Relaxed structures from a DFT study of the reaction O-Hf(C5H5)(NMe2)2* + H2O → O-Hf(C5H5)(NMe2)(OH)* + HNMe2 (co-reactant's ligand exchange; following O-H* + HfCp(NMe2)3 → O-Hf(C5H5)(NMe2)2* + HNMe2; the grafted Hf is bonded to two O and one OH of the surface) on hydroxylated monoclinic HfO2(001), with 7.6 bridging OH per nm²

They can include metastable forms and reference structures, such as a clean host or a free molecule. Learned potentials proposed many of the starting structures, and made any amorphous part.

A slab (C9H34Hf33N2O73), relaxed in r2SCAN+rVV10 with the first 36 atoms held:
151
Lattice="10.179 0 0 0 10.3684 0 0 0 30" pbc="T T F"
H 3.292 1.962 6
H 8.381 1.962 6.001
H 3.289 7.146 6
H 8.379 7.145 6
O 3.831 1.323 6.473
O 8.92 1.324 6.473
O 3.829 6.508 6.472
O 8.919 6.507 6.472
H 0.565 0.193 6.641
H 5.654 0.192 6.641
H 0.564 5.377 6.64
H 5.653 5.374 6.643
O 4.339 3.886 6.775
O 9.429 3.885 6.775
O 4.34 9.07 6.774
O 9.429 9.07 6.774
O 1.188 0.791 7.1
O 6.277 0.791 7.099
O 1.187 5.975 7.099
O 6.276 5.973 7.1
Hf 2.993 4.966 7.691
Hf 8.083 4.966 7.691
Hf 2.994 10.15 7.691
Hf 8.083 10.15 7.691
Hf 5.069 2.406 7.925
Hf 10.158 2.406 7.924
Hf 5.069 7.59 7.924
Hf 10.158 7.59 7.924
O 1.733 3.438 8.218
O 6.823 3.437 8.218
O 1.733 8.621 8.218
O 6.823 8.621 8.218
O 3.591 1.225 9.029
O 8.681 1.225 9.029
O 3.592 6.409 9.028
O 8.681 6.409 9.028
O 4.035 3.884 9.318
O 9.123 3.889 9.318
O 4.035 9.071 9.306
O 9.126 9.072 9.301
O 5.903 1.644 9.829
O 0.81 1.656 9.842
O 0.807 6.838 9.849
O 5.91 6.818 9.831
Hf 2.456 2.783 10.211
Hf 7.55 2.769 10.202
Hf 2.464 7.957 10.198
Hf 7.556 7.951 10.192
Hf 4.689 0.224 10.648
Hf 9.792 0.216 10.649
Hf 4.712 5.394 10.658
Hf 9.802 5.394 10.667
O 1.316 4.28 10.949
O 6.382 9.449 10.918
O 1.303 9.453 10.936
O 6.39 4.243 10.97
O 3.117 1.331 11.605
O 8.219 1.326 11.587
O 3.137 6.504 11.592
O 8.219 6.506 11.607
O 8.709 9.01 11.838
O 3.627 3.842 11.899
O 8.715 3.839 11.891
O 3.613 9.021 11.863
O 0.34 0.875 12.549
O 5.447 0.918 12.518
O 5.462 6.077 12.527
O 0.349 6.053 12.569
Hf 7.158 4.947 12.844
Hf 2.055 10.131 12.822
Hf 7.134 10.134 12.776
Hf 2.083 4.958 12.866
Hf 4.247 7.551 13.244
Hf 9.367 7.583 13.243
Hf 4.263 2.398 13.281
Hf 9.385 2.409 13.274
O 0.929 3.44 13.575
O 0.865 8.662 13.596
O 5.943 8.659 13.569
O 5.944 3.512 13.659
O 7.793 1.274 14.136
O 2.675 6.505 14.149
O 2.706 1.28 14.183
O 7.813 6.473 14.196
O 3.182 9.141 14.432
O 8.251 9.133 14.356
O 3.232 3.985 14.522
O 8.283 3.968 14.481
O 4.979 1.686 15.234
O 4.978 6.892 15.2
O 10.052 1.783 15.268
O 10.021 6.999 15.315
Hf 6.727 7.914 15.414
Hf 1.689 2.748 15.507
Hf 6.717 2.712 15.493
Hf 1.684 7.892 15.494
Hf 8.826 0.193 15.718
Hf 3.736 0.182 15.84
Hf 8.899 5.428 15.883
Hf 3.894 5.376 16.039
O 0.538 4.415 16.157
O 5.598 9.529 16.202
O 0.452 9.569 16.276
H 1.175 5.106 16.509
O 5.595 4.11 16.576
O 2.271 6.33 16.649
H 6.198 10.166 16.648
H 1.08 10.251 16.625
O 2.222 1.19 16.689
O 7.446 1.198 16.691
O 7.2 6.308 16.68
O 8.025 8.913 16.868
O 8.026 3.679 16.962
O 2.887 8.904 16.955
O 2.911 3.716 17.071
H 8.765 8.358 17.131
H 3.602 3.078 17.277
H 8.604 3.029 17.37
H 3.476 8.275 17.38
O 4.23 0.664 18.13
H 6.107 7.887 18.078
H 3.326 1.034 18.199
Hf 6.712 4.936 18.161
N 8.995 5.634 18.29
N 4.812 6.177 18.275
H 4.851 1.285 18.523
H 10.165 3.861 18.485
H 9.944 7.525 18.638
H 6.516 1.798 18.717
H 0.872 5.353 18.699
C 5.327 7.486 18.719
H 8.168 7.546 18.715
H 4.545 8.252 18.796
C 10.088 4.868 18.895
H 2.875 6.693 18.946
C 9.051 6.948 18.934
H 3.194 4.971 18.962
C 3.647 5.942 19.148
C 6.504 2.658 19.375
H 4.376 3.315 19.588
H 8.685 2.837 19.703
H 5.741 7.417 19.743
C 5.425 3.462 19.801
C 7.694 3.227 19.866
H 9.978 4.791 19.986
H 9.11 6.847 20.029
H 3.9 6.026 20.211
C 7.363 4.383 20.6
C 5.964 4.529 20.564
H 8.055 5.041 21.103
H 5.408 5.305 21.061

A slab (C9H34Hf33N2O73), relaxed in r2SCAN+rVV10 with the first 36 atoms held:
151
Lattice="10.179 0 0 0 10.3684 0 0 0 30" pbc="T T F"
H 3.292 1.962 6
H 8.381 1.962 6.001
H 3.289 7.146 6
H 8.379 7.145 6
O 3.831 1.323 6.473
O 8.92 1.324 6.473
O 3.829 6.508 6.472
O 8.919 6.507 6.472
H 0.565 0.193 6.641
H 5.654 0.192 6.641
H 0.564 5.377 6.64
H 5.653 5.374 6.643
O 4.339 3.886 6.775
O 9.429 3.885 6.775
O 4.34 9.07 6.774
O 9.429 9.07 6.774
O 1.188 0.791 7.1
O 6.277 0.791 7.099
O 1.187 5.975 7.099
O 6.276 5.973 7.1
Hf 2.993 4.966 7.691
Hf 8.083 4.966 7.691
Hf 2.994 10.15 7.691
Hf 8.083 10.15 7.691
Hf 5.069 2.406 7.925
Hf 10.158 2.406 7.924
Hf 5.069 7.59 7.924
Hf 10.158 7.59 7.924
O 1.733 3.438 8.218
O 6.823 3.437 8.218
O 1.733 8.621 8.218
O 6.823 8.621 8.218
O 3.591 1.225 9.029
O 8.681 1.225 9.029
O 3.592 6.409 9.028
O 8.681 6.409 9.028
O 4.035 3.882 9.318
O 9.122 3.888 9.32
O 4.035 9.07 9.306
O 9.126 9.073 9.303
O 5.905 1.642 9.824
O 0.811 1.655 9.843
O 0.807 6.838 9.849
O 5.912 6.815 9.827
Hf 2.454 2.786 10.214
Hf 7.551 2.767 10.203
Hf 2.464 7.958 10.198
Hf 7.556 7.951 10.192
Hf 4.69 0.224 10.645
Hf 9.791 0.217 10.653
Hf 4.712 5.394 10.656
Hf 9.801 5.395 10.667
O 6.383 9.449 10.92
O 1.3 9.45 10.942
O 6.389 4.237 10.974
O 1.314 4.281 10.952
O 3.122 1.333 11.601
O 8.219 1.325 11.592
O 3.141 6.502 11.584
O 8.217 6.508 11.606
O 8.709 9.013 11.845
O 3.623 3.85 11.902
O 8.715 3.839 11.896
O 3.612 9.021 11.865
O 0.343 0.882 12.55
O 5.454 0.926 12.509
O 5.463 6.079 12.52
O 0.343 6.056 12.567
Hf 7.161 4.954 12.841
Hf 2.058 10.134 12.823
Hf 7.131 10.129 12.78
Hf 2.08 4.966 12.875
Hf 4.236 7.544 13.242
Hf 9.377 7.592 13.248
Hf 4.272 2.404 13.273
Hf 9.385 2.408 13.28
O 0.928 3.439 13.58
O 5.949 8.639 13.56
O 0.855 8.686 13.612
O 5.943 3.535 13.673
O 7.795 1.271 14.149
O 2.629 6.548 14.11
O 2.71 1.297 14.169
O 7.828 6.47 14.197
O 3.182 9.147 14.438
O 8.248 9.135 14.369
O 3.236 4.007 14.536
O 8.282 3.968 14.488
O 4.999 1.685 15.189
O 4.976 6.841 15.195
O 10.031 1.786 15.292
O 10.036 7.005 15.321
Hf 6.719 7.883 15.404
Hf 1.69 2.743 15.509
Hf 6.723 2.724 15.49
Hf 1.702 7.901 15.503
Hf 8.81 0.186 15.735
Hf 3.723 0.219 15.835
Hf 8.917 5.431 15.88
O 0.554 4.428 16.139
Hf 3.942 5.318 16.097
O 5.579 9.482 16.166
O 0.44 9.569 16.296
H 1.197 5.108 16.493
H 6.226 10.136 16.512
O 5.635 4.081 16.63
O 2.328 6.338 16.642
H 1.073 10.265 16.62
O 2.208 1.173 16.666
O 7.355 1.155 16.705
O 7.214 6.292 16.692
O 8.005 8.904 16.871
O 8.065 3.655 16.983
O 2.931 8.932 16.99
O 2.901 3.679 17.077
H 8.753 8.351 17.12
H 3.558 8.253 17.257
H 8.689 3.045 17.385
H 3.43 2.97 17.46
H 5.638 1.069 17.723
O 4.665 1.035 17.838
H 6.089 7.891 18.086
Hf 6.788 4.924 18.198
N 9.058 5.656 18.265
N 4.856 6.142 18.302
H 0.075 3.9 18.48
H 9.968 7.579 18.534
H 4.48 0.468 18.594
H 0.949 5.407 18.618
C 5.325 7.469 18.733
H 8.197 7.55 18.708
H 4.502 8.195 18.8
C 10.177 4.918 18.859
C 9.109 6.981 18.886
H 3.271 4.889 18.983
H 2.906 6.603 18.961
H 6.674 1.78 19.067
C 3.694 5.873 19.171
C 6.679 2.718 19.594
H 4.541 3.303 19.778
H 5.74 7.427 19.757
H 8.857 2.982 19.865
C 7.858 3.359 20.007
C 5.581 3.521 19.96
H 10.101 4.877 19.955
H 9.232 6.901 19.975
H 3.937 5.959 20.236
C 7.503 4.564 20.647
C 6.099 4.664 20.623
H 8.181 5.282 21.083
H 5.529 5.463 21.066

A slab (C9H34Hf33N2O73), relaxed in r2SCAN+rVV10 with the first 36 atoms held:
151
Lattice="10.179 0 0 0 10.3684 0 0 0 30" pbc="T T F"
H 3.292 1.962 6
H 8.381 1.962 6.001
H 3.289 7.146 6
H 8.379 7.145 6
O 3.831 1.323 6.473
O 8.92 1.324 6.473
O 3.829 6.508 6.472
O 8.919 6.507 6.472
H 0.565 0.193 6.641
H 5.654 0.192 6.641
H 0.564 5.377 6.64
H 5.653 5.374 6.643
O 4.339 3.886 6.775
O 9.429 3.885 6.775
O 4.34 9.07 6.774
O 9.429 9.07 6.774
O 1.188 0.791 7.1
O 6.277 0.791 7.099
O 1.187 5.975 7.099
O 6.276 5.973 7.1
Hf 2.993 4.966 7.691
Hf 8.083 4.966 7.691
Hf 2.994 10.15 7.691
Hf 8.083 10.15 7.691
Hf 5.069 2.406 7.925
Hf 10.158 2.406 7.924
Hf 5.069 7.59 7.924
Hf 10.158 7.59 7.924
O 1.733 3.438 8.218
O 6.823 3.437 8.218
O 1.733 8.621 8.218
O 6.823 8.621 8.218
O 3.591 1.225 9.029
O 8.681 1.225 9.029
O 3.592 6.409 9.028
O 8.681 6.409 9.028
O 4.035 3.885 9.319
O 9.124 3.889 9.32
O 4.036 9.07 9.304
O 9.123 9.072 9.304
O 5.906 1.641 9.825
O 0.811 1.653 9.84
O 0.809 6.835 9.848
O 5.91 6.817 9.831
Hf 2.455 2.783 10.21
Hf 7.55 2.771 10.204
Hf 7.555 7.949 10.195
Hf 2.467 7.954 10.196
Hf 4.691 0.222 10.646
Hf 9.784 0.218 10.648
Hf 4.712 5.394 10.66
Hf 9.803 5.395 10.669
O 1.294 9.445 10.934
O 6.378 9.439 10.931
O 6.393 4.247 10.971
O 1.315 4.278 10.954
O 3.121 1.331 11.598
O 8.216 1.326 11.584
O 3.139 6.503 11.592
O 8.219 6.505 11.611
O 3.628 3.847 11.9
O 8.72 3.84 11.893
O 3.611 9.018 11.856
O 8.703 9.012 11.851
O 0.341 0.884 12.538
O 5.453 0.923 12.507
O 5.466 6.084 12.531
O 0.348 6.057 12.575
Hf 7.163 4.952 12.848
Hf 2.04 10.124 12.805
Hf 7.136 10.137 12.785
Hf 2.084 4.958 12.873
Hf 4.247 7.55 13.247
Hf 4.267 2.399 13.271
Hf 9.401 2.42 13.277
Hf 9.357 7.58 13.259
O 0.944 3.438 13.583
O 5.956 3.505 13.643
O 0.834 8.681 13.614
O 5.921 8.692 13.61
O 7.827 1.275 14.134
O 2.672 6.506 14.147
O 2.706 1.272 14.161
O 7.791 6.484 14.21
O 3.153 9.122 14.398
O 8.239 9.132 14.382
O 3.242 3.976 14.532
O 8.291 3.972 14.478
O 5.013 1.654 15.198
O 4.961 6.919 15.222
O 10.099 1.765 15.281
O 10.011 7.002 15.326
Hf 6.712 7.928 15.449
Hf 1.727 2.749 15.525
Hf 6.721 2.708 15.476
Hf 1.682 7.885 15.505
Hf 8.864 0.193 15.718
Hf 3.741 0.159 15.759
Hf 8.885 5.427 15.9
O 0.526 4.407 16.144
Hf 3.894 5.38 16.069
O 0.49 9.569 16.323
O 5.59 9.575 16.295
O 5.591 4.119 16.523
H 1.152 5.087 16.523
H 6.231 10.259 16.611
O 2.418 1.234 16.712
O 7.467 1.179 16.678
O 2.255 6.343 16.653
O 7.189 6.315 16.691
H 1.115 10.198 16.744
O 8 3.667 16.946
O 2.949 8.916 16.939
O 8.048 8.926 16.903
O 2.872 3.758 17.091
H 8.766 8.351 17.191
H 3.54 8.276 17.347
H 8.577 3.029 17.373
H 3.404 3.042 17.453
H 6.08 7.851 18.037
Hf 6.663 4.907 18.153
N 4.755 6.158 18.243
N 8.956 5.569 18.302
H 10.067 3.752 18.477
H 5.955 1.801 18.619
H 7.515 9.737 18.606
H 0.822 5.211 18.71
C 5.337 7.435 18.706
H 9.942 7.436 18.684
H 8.164 7.487 18.769
C 10.021 4.757 18.898
H 3.068 5.045 18.923
H 4.578 8.212 18.868
H 2.886 6.784 19.004
C 9.038 6.872 18.97
C 3.6 5.965 19.144
C 6.174 2.631 19.276
H 8.391 2.518 19.466
O 7.321 9.762 19.556
C 7.465 3.021 19.701
H 4.18 3.51 19.671
H 5.819 7.327 19.694
H 7.184 0.321 19.762
C 5.247 3.541 19.81
H 9.911 4.667 19.986
H 9.091 6.756 20.062
H 3.896 5.97 20.198
C 7.332 4.174 20.504
C 5.964 4.504 20.563
H 8.13 4.713 20.99
H 5.547 5.329 21.117

A slab (C9H34Hf33N2O73), relaxed in r2SCAN+rVV10 with the first 36 atoms held:
151
Lattice="10.179 0 0 0 10.3684 0 0 0 30" pbc="T T F"
H 3.292 1.962 6
H 8.381 1.962 6.001
H 3.289 7.146 6
H 8.379 7.145 6
O 3.831 1.323 6.473
O 8.92 1.324 6.473
O 3.829 6.508 6.472
O 8.919 6.507 6.472
H 0.565 0.193 6.641
H 5.654 0.192 6.641
H 0.564 5.377 6.64
H 5.653 5.374 6.643
O 4.339 3.886 6.775
O 9.429 3.885 6.775
O 4.34 9.07 6.774
O 9.429 9.07 6.774
O 1.188 0.791 7.1
O 6.277 0.791 7.099
O 1.187 5.975 7.099
O 6.276 5.973 7.1
Hf 2.993 4.966 7.691
Hf 8.083 4.966 7.691
Hf 2.994 10.15 7.691
Hf 8.083 10.15 7.691
Hf 5.069 2.406 7.925
Hf 10.158 2.406 7.924
Hf 5.069 7.59 7.924
Hf 10.158 7.59 7.924
O 1.733 3.438 8.218
O 6.823 3.437 8.218
O 1.733 8.621 8.218
O 6.823 8.621 8.218
O 3.591 1.225 9.029
O 8.681 1.225 9.029
O 3.592 6.409 9.028
O 8.681 6.409 9.028
O 4.037 3.885 9.315
O 9.123 3.889 9.318
O 4.039 9.071 9.304
O 9.121 9.071 9.306
O 5.905 1.642 9.829
O 0.808 1.658 9.841
O 0.806 6.84 9.849
O 5.909 6.819 9.83
Hf 2.457 2.781 10.206
Hf 7.55 2.773 10.205
Hf 2.468 7.955 10.194
Hf 7.552 7.954 10.199
Hf 9.786 0.218 10.645
Hf 4.698 0.219 10.652
Hf 4.712 5.394 10.656
Hf 9.799 5.396 10.668
O 1.316 4.283 10.938
O 6.384 9.441 10.941
O 1.304 9.459 10.916
O 6.391 4.248 10.969
O 3.123 1.329 11.601
O 8.216 1.329 11.591
O 3.141 6.505 11.588
O 8.214 6.51 11.615
O 3.624 3.842 11.888
O 8.714 3.843 11.889
O 3.617 9.017 11.855
O 8.707 9.017 11.86
O 0.34 0.874 12.534
O 5.453 0.915 12.523
O 5.468 6.085 12.526
O 0.34 6.048 12.57
Hf 7.161 4.951 12.85
Hf 2.037 10.113 12.798
Hf 7.154 10.144 12.808
Hf 2.08 4.96 12.851
Hf 4.268 7.555 13.242
Hf 4.255 2.391 13.265
Hf 9.39 2.407 13.271
Hf 9.349 7.581 13.261
O 0.937 3.444 13.566
O 5.934 3.507 13.638
O 0.875 8.619 13.554
O 5.945 8.689 13.612
O 2.708 6.483 14.142
O 2.681 1.265 14.168
O 7.816 1.288 14.153
O 7.781 6.487 14.217
O 3.166 9.124 14.401
O 8.267 9.156 14.417
O 3.231 3.976 14.511
O 8.275 3.975 14.474
O 4.942 1.683 15.22
O 10.088 1.779 15.234
O 4.974 6.924 15.221
O 10.023 6.963 15.303
Hf 6.684 2.71 15.479
Hf 1.71 2.762 15.489
Hf 1.688 7.847 15.467
Hf 6.722 7.954 15.464
Hf 3.698 0.158 15.772
Hf 8.843 0.251 15.81
Hf 8.874 5.414 15.892
Hf 3.896 5.375 16.024
O 0.521 4.394 16.149
O 0.494 9.489 16.181
O 5.544 9.575 16.29
O 5.582 4.135 16.538
H 1.151 5.074 16.524
O 7.303 1.16 16.648
O 2.268 6.32 16.646
H 1.124 10.114 16.588
H 6.189 10.285 16.574
O 2.288 1.194 16.73
O 7.199 6.327 16.702
O 2.916 8.903 16.945
O 8.044 8.941 16.936
O 8.002 3.644 16.95
O 2.883 3.731 17.059
H 8.782 8.348 17.116
H 3.534 8.252 17.294
H 3.459 3.044 17.407
H 8.586 3.011 17.386
H 0.664 1.168 17.721
O 9.865 1.127 17.856
H 6.146 7.873 18.12
Hf 6.671 4.914 18.155
N 8.968 5.574 18.302
N 4.796 6.197 18.269
H 10.08 3.762 18.486
H 9.713 0.56 18.621
H 6.073 1.784 18.694
H 0.834 5.225 18.718
H 9.979 7.422 18.681
C 5.338 7.488 18.734
H 8.203 7.51 18.722
H 4.571 8.272 18.793
C 10.034 4.766 18.903
H 3.115 5.052 18.9
H 2.892 6.785 18.971
C 9.059 6.879 18.958
C 3.621 5.984 19.134
C 6.242 2.64 19.33
H 8.455 2.618 19.534
H 4.213 3.472 19.667
C 7.51 3.087 19.759
C 5.277 3.536 19.823
H 5.722 7.401 19.768
H 9.919 4.681 19.993
H 9.092 6.768 20.053
H 3.882 5.996 20.199
C 7.33 4.256 20.529
C 5.952 4.541 20.563
H 8.105 4.835 21.008
H 5.498 5.364 21.091

A slab (C9H32Hf33N2O72), relaxed in r2SCAN+rVV10 with the first 36 atoms held:
148
Lattice="10.179 0 0 0 10.3684 0 0 0 30" pbc="T T F"
H 3.292 1.962 6
H 8.381 1.962 6.001
H 3.289 7.146 6
H 8.379 7.145 6
O 3.831 1.323 6.473
O 8.92 1.324 6.473
O 3.829 6.508 6.472
O 8.919 6.507 6.472
H 0.565 0.193 6.641
H 5.654 0.192 6.641
H 0.564 5.377 6.64
H 5.653 5.374 6.643
O 4.339 3.886 6.775
O 9.429 3.885 6.775
O 4.34 9.07 6.774
O 9.429 9.07 6.774
O 1.188 0.791 7.1
O 6.277 0.791 7.099
O 1.187 5.975 7.099
O 6.276 5.973 7.1
Hf 2.993 4.966 7.691
Hf 8.083 4.966 7.691
Hf 2.994 10.15 7.691
Hf 8.083 10.15 7.691
Hf 5.069 2.406 7.925
Hf 10.158 2.406 7.924
Hf 5.069 7.59 7.924
Hf 10.158 7.59 7.924
O 1.733 3.438 8.218
O 6.823 3.437 8.218
O 1.733 8.621 8.218
O 6.823 8.621 8.218
O 3.591 1.225 9.029
O 8.681 1.225 9.029
O 3.592 6.409 9.028
O 8.681 6.409 9.028
O 4.035 3.885 9.319
O 9.123 3.889 9.32
O 4.036 9.07 9.304
O 9.123 9.072 9.303
O 5.906 1.641 9.824
O 0.811 1.653 9.84
O 0.809 6.834 9.848
O 5.91 6.816 9.83
Hf 2.455 2.783 10.21
Hf 7.549 2.771 10.204
Hf 7.555 7.95 10.194
Hf 2.467 7.954 10.196
Hf 4.691 0.222 10.646
Hf 9.785 0.219 10.647
Hf 4.713 5.395 10.66
Hf 9.802 5.395 10.67
O 1.294 9.446 10.934
O 6.377 9.438 10.932
O 6.393 4.246 10.973
O 1.314 4.278 10.954
O 3.12 1.331 11.597
O 8.216 1.326 11.584
O 3.139 6.503 11.593
O 8.219 6.506 11.612
O 8.704 9.012 11.848
O 3.627 3.847 11.9
O 8.72 3.839 11.896
O 3.611 9.019 11.856
O 0.34 0.884 12.538
O 5.454 0.926 12.506
O 5.469 6.088 12.53
O 0.348 6.057 12.575
Hf 7.164 4.952 12.85
Hf 2.041 10.124 12.805
Hf 7.138 10.14 12.784
Hf 2.082 4.958 12.872
Hf 4.249 7.551 13.248
Hf 4.269 2.399 13.27
Hf 9.4 2.417 13.281
Hf 9.357 7.582 13.257
O 0.943 3.438 13.586
O 5.951 3.512 13.648
O 0.837 8.679 13.612
O 5.918 8.699 13.614
O 7.822 1.278 14.135
O 2.676 6.503 14.149
O 2.706 1.273 14.161
O 7.793 6.485 14.211
O 3.153 9.122 14.4
O 8.24 9.136 14.373
O 3.241 3.977 14.532
O 8.29 3.973 14.482
O 5.01 1.658 15.199
O 4.963 6.917 15.221
O 10.099 1.761 15.283
O 10.014 7 15.326
Hf 6.716 7.932 15.449
Hf 1.724 2.746 15.527
Hf 6.72 2.711 15.482
Hf 1.681 7.888 15.504
Hf 8.852 0.191 15.727
Hf 3.744 0.159 15.759
Hf 8.886 5.428 15.902
O 0.526 4.407 16.147
Hf 3.89 5.376 16.052
O 0.488 9.568 16.326
O 5.586 9.571 16.309
O 5.584 4.122 16.537
H 1.154 5.086 16.525
O 2.418 1.23 16.713
O 7.463 1.193 16.675
O 2.263 6.346 16.654
O 7.19 6.317 16.695
H 1.114 10.202 16.736
H 6.231 10.236 16.651
O 2.948 8.916 16.943
O 8.045 8.918 16.884
O 8.001 3.674 16.954
O 2.871 3.759 17.092
H 8.772 8.352 17.163
H 3.55 8.258 17.305
H 3.414 3.049 17.448
H 8.559 3.02 17.383
H 6.148 7.858 18.105
Hf 6.663 4.913 18.157
N 8.967 5.585 18.303
N 4.784 6.193 18.267
H 10.072 3.767 18.48
H 6.027 1.782 18.688
H 0.833 5.222 18.715
H 9.98 7.434 18.686
C 5.348 7.477 18.731
H 8.203 7.519 18.736
H 4.588 8.267 18.807
C 10.029 4.771 18.901
H 3.095 5.069 18.918
H 2.897 6.807 18.993
C 9.062 6.889 18.963
C 3.615 5.994 19.146
C 6.215 2.638 19.319
H 8.426 2.563 19.532
C 7.493 3.061 19.745
H 4.201 3.495 19.672
C 5.267 3.546 19.821
H 5.747 7.38 19.758
H 9.916 4.681 19.99
H 9.099 6.775 20.057
H 3.891 6.002 20.207
C 7.334 4.23 20.521
C 5.96 4.537 20.562
H 8.119 4.792 21.002
H 5.522 5.363 21.097

A slab (C9H32Hf33N2O72), relaxed in r2SCAN+rVV10 with the first 36 atoms held:
148
Lattice="10.179 0 0 0 10.3684 0 0 0 30" pbc="T T F"
H 3.292 1.962 6
H 8.381 1.962 6.001
H 3.289 7.146 6
H 8.379 7.145 6
O 3.831 1.323 6.473
O 8.92 1.324 6.473
O 3.829 6.508 6.472
O 8.919 6.507 6.472
H 0.565 0.193 6.641
H 5.654 0.192 6.641
H 0.564 5.377 6.64
H 5.653 5.374 6.643
O 4.339 3.886 6.775
O 9.429 3.885 6.775
O 4.34 9.07 6.774
O 9.429 9.07 6.774
O 1.188 0.791 7.1
O 6.277 0.791 7.099
O 1.187 5.975 7.099
O 6.276 5.973 7.1
Hf 2.993 4.966 7.691
Hf 8.083 4.966 7.691
Hf 2.994 10.15 7.691
Hf 8.083 10.15 7.691
Hf 5.069 2.406 7.925
Hf 10.158 2.406 7.924
Hf 5.069 7.59 7.924
Hf 10.158 7.59 7.924
O 1.733 3.438 8.218
O 6.823 3.437 8.218
O 1.733 8.621 8.218
O 6.823 8.621 8.218
O 3.591 1.225 9.029
O 8.681 1.225 9.029
O 3.592 6.409 9.028
O 8.681 6.409 9.028
O 4.035 3.885 9.319
O 9.123 3.889 9.32
O 4.036 9.07 9.304
O 9.123 9.072 9.303
O 5.906 1.641 9.824
O 0.811 1.653 9.839
O 0.809 6.834 9.848
O 5.91 6.816 9.83
Hf 2.455 2.783 10.211
Hf 7.549 2.771 10.204
Hf 7.555 7.95 10.195
Hf 2.467 7.954 10.197
Hf 4.691 0.222 10.646
Hf 9.785 0.219 10.647
Hf 4.713 5.395 10.66
Hf 9.802 5.395 10.67
O 1.294 9.446 10.933
O 6.377 9.438 10.932
O 6.392 4.246 10.972
O 1.314 4.277 10.954
O 3.12 1.331 11.597
O 8.216 1.326 11.584
O 3.139 6.503 11.592
O 8.219 6.506 11.611
O 8.704 9.012 11.848
O 3.627 3.848 11.9
O 8.72 3.839 11.895
O 3.611 9.019 11.856
O 0.341 0.884 12.538
O 5.454 0.926 12.506
O 5.469 6.088 12.53
O 0.348 6.057 12.574
Hf 7.163 4.952 12.85
Hf 2.041 10.125 12.805
Hf 7.137 10.139 12.785
Hf 2.082 4.958 12.873
Hf 4.249 7.551 13.248
Hf 4.269 2.4 13.271
Hf 9.4 2.417 13.281
Hf 9.357 7.582 13.258
O 0.942 3.439 13.587
O 5.951 3.512 13.648
O 0.837 8.679 13.612
O 5.918 8.699 13.614
O 7.823 1.278 14.135
O 2.675 6.503 14.149
O 2.706 1.273 14.161
O 7.793 6.485 14.211
O 3.153 9.122 14.4
O 8.24 9.136 14.373
O 3.241 3.977 14.533
O 8.29 3.973 14.481
O 5.011 1.658 15.198
O 4.963 6.917 15.22
O 10.099 1.761 15.283
O 10.014 7 15.326
Hf 1.724 2.746 15.527
Hf 6.72 2.712 15.483
Hf 1.681 7.888 15.504
Hf 6.716 7.931 15.45
Hf 8.852 0.191 15.728
Hf 3.744 0.159 15.759
Hf 8.885 5.428 15.902
O 0.526 4.407 16.148
Hf 3.891 5.376 16.054
O 0.488 9.568 16.325
O 5.586 9.571 16.308
O 5.585 4.122 16.538
H 1.153 5.084 16.528
H 6.231 10.237 16.649
O 2.418 1.23 16.713
O 7.462 1.192 16.675
O 2.265 6.347 16.654
O 7.19 6.316 16.694
H 1.114 10.202 16.736
O 2.948 8.916 16.943
O 8.045 8.917 16.884
O 8.003 3.674 16.953
O 2.871 3.759 17.092
H 8.773 8.352 17.16
H 3.548 8.258 17.308
H 3.414 3.05 17.45
H 8.565 3.023 17.382
H 6.145 7.86 18.105
Hf 6.665 4.912 18.159
N 8.964 5.584 18.305
N 4.785 6.192 18.268
H 10.075 3.77 18.483
H 6.036 1.775 18.688
H 0.831 5.228 18.72
H 9.972 7.436 18.692
C 5.345 7.477 18.731
H 8.195 7.517 18.737
H 4.584 8.266 18.806
C 10.029 4.773 18.904
H 3.1 5.063 18.924
H 2.894 6.799 18.992
C 9.054 6.888 18.966
C 3.617 5.991 19.147
C 6.22 2.633 19.319
H 8.431 2.567 19.534
C 7.496 3.061 19.746
H 4.202 3.482 19.669
C 5.268 3.537 19.819
H 5.743 7.383 19.758
H 9.914 4.683 19.993
H 9.088 6.774 20.061
H 3.892 6.005 20.209
C 7.331 4.229 20.522
C 5.956 4.53 20.561
H 8.113 4.794 21.005
H 5.514 5.355 21.097
